Relaxed structures from a DFT study of the aqueous cleavage of the B-O bond of B(OH)2-OSi(OH)3 (a cluster model of borosilicate glass) by HF2⁻ with NH4⁺; 3 further explicit waters, its parts already together

They can include metastable forms and fragments. Learned potentials proposed many of the starting structures.

The reactants' complex (1 B, 2 F, 16 H, 1 N, 9 O and 1 Si atoms, singlet), relaxed in B3LYP-D4 in a continuum of water:
30
pbc="F F F"
O -1.46 -1.376 0.656
Si -1.825 0.175 0.274
O -3.448 0.334 0.161
O -1.41 1.24 1.426
O -1.038 0.52 -1.11
B -1.141 0.729 -2.461
O -0.091 0.458 -3.286
O -2.317 1.23 -2.967
F 1.117 1.327 1.98
F 0.971 -2.051 0.104
N 1.823 1.934 -0.532
O 1.476 -1.063 2.288
O -0.816 -1.778 3.341
O 1.922 -0.587 -1.805
H -0.554 -1.698 0.377
H -3.938 -0.284 -0.401
H -0.447 1.312 1.676
H 0.673 0.052 -2.803
H -2.295 1.342 -3.929
H 1.336 -1.489 1.345
H 1.964 1.029 -1.035
H 1.576 1.735 0.473
H 1.056 2.448 -0.977
H 2.676 2.498 -0.579
H 1.359 -0.025 2.17
H 0.669 -1.37 2.815
H -1.243 -1.736 2.454
H -0.893 -2.704 3.621
H 2.714 -0.997 -2.181
H 1.585 -1.205 -1.095

The products' complex (1 B, 2 F, 16 H, 1 N, 9 O and 1 Si atoms, singlet), relaxed in B3LYP-D4 in a continuum of water:
30
pbc="F F F"
O 2.753 -1.888 1.16
Si 1.704 -0.635 1.002
O 1.719 -0.041 -0.53
O 2.13 0.546 2.032
O 0.221 -1.21 1.387
B -0.741 -2.202 -1.931
O -0.94 -2.572 -0.538
O 0.636 -1.818 -2.179
F -1.562 -1.063 -2.273
F -1.147 -3.27 -2.788
N -1.852 1.302 -0.732
O -1.606 0.733 2.036
O 0.445 2.645 1.93
O 0.719 2.488 -0.849
H 3.667 -1.763 0.865
H 1.323 -0.652 -1.219
H 1.561 1.365 2.051
H -0.256 -1.742 0.68
H 1.23 -2.581 -2.137
H -1.848 -2.857 -0.359
H -1.794 0.418 -1.266
H -1.927 1.095 0.286
H -0.981 1.851 -0.893
H -2.668 1.838 -1.043
H -2.262 0.5 2.71
H -1.01 -0.049 1.939
H 0.507 2.779 0.959
H -0.374 2.116 2.053
H 1.156 3.043 -1.511
H 1.198 1.624 -0.841

An intermediate (1 B, 2 F, 16 H, 1 N, 9 O and 1 Si atoms, singlet), relaxed in B3LYP-D4 in a continuum of water:
30
pbc="F F F"
O 3.064 -0.324 1.56
Si 1.723 0.045 0.68
O 1.726 1.661 0.475
O 1.769 -0.64 -0.821
O 0.493 -0.529 1.541
B -0.777 -1.188 1.322
O -0.582 -2.633 1.355
O -1.468 -0.76 0.081
F -1.67 -0.781 2.397
F -0.038 2.748 -1.11
N 0.608 0.855 -2.898
O -1.975 1.712 -0.085
O 1.09 -3.235 -0.707
O -1.928 1.965 2.514
H 3.914 0.018 1.248
H 1.059 2.098 -0.119
H 1.556 -1.613 -0.867
H -1.423 -3.1 1.244
H -1.041 -1.124 -0.709
H -1.767 0.692 -0.081
H 1.253 1.147 -3.639
H 0.305 1.684 -2.327
H 1.084 0.191 -2.245
H -0.209 0.403 -3.321
H -1.149 2.197 -0.527
H -1.995 1.952 0.897
H 0.567 -3.531 -1.468
H 0.436 -3.129 0.033
H -2.763 2.225 2.932
H -1.862 0.995 2.646

An intermediate (1 B, 2 F, 16 H, 1 N, 9 O and 1 Si atoms, singlet), relaxed in B3LYP-D4 in a continuum of water:
30
pbc="F F F"
O 1.602 -1.229 1.801
Si 0.377 -1.857 0.939
O 0.92 -2.557 -0.413
O -0.426 -2.961 1.832
O -0.669 -0.619 0.488
B -1.424 0.361 1.535
O -1.251 -0.225 2.821
O -0.868 1.668 1.396
F -0.759 0.125 -1.831
F -2.772 0.278 1.116
N 1.822 1.019 -1.673
O -1.456 2.609 -1.143
O -0.513 -2.388 -2.654
O 1.803 1.382 1.135
H 1.824 -0.279 1.62
H 0.358 -2.602 -1.237
H -0.854 -2.609 2.63
H -0.532 0.19 3.317
H -1.12 2.082 0.537
H -0.72 -1.435 -2.501
H 1.919 1.221 -0.651
H 0.848 0.681 -1.854
H 2.496 0.296 -1.946
H 2.005 1.87 -2.215
H -1.292 1.713 -1.52
H -2.4 2.776 -1.284
H -0.726 -0.308 -0.515
H -1.37 -2.842 -2.65
H 2.332 2.029 1.624
H 0.847 1.611 1.298
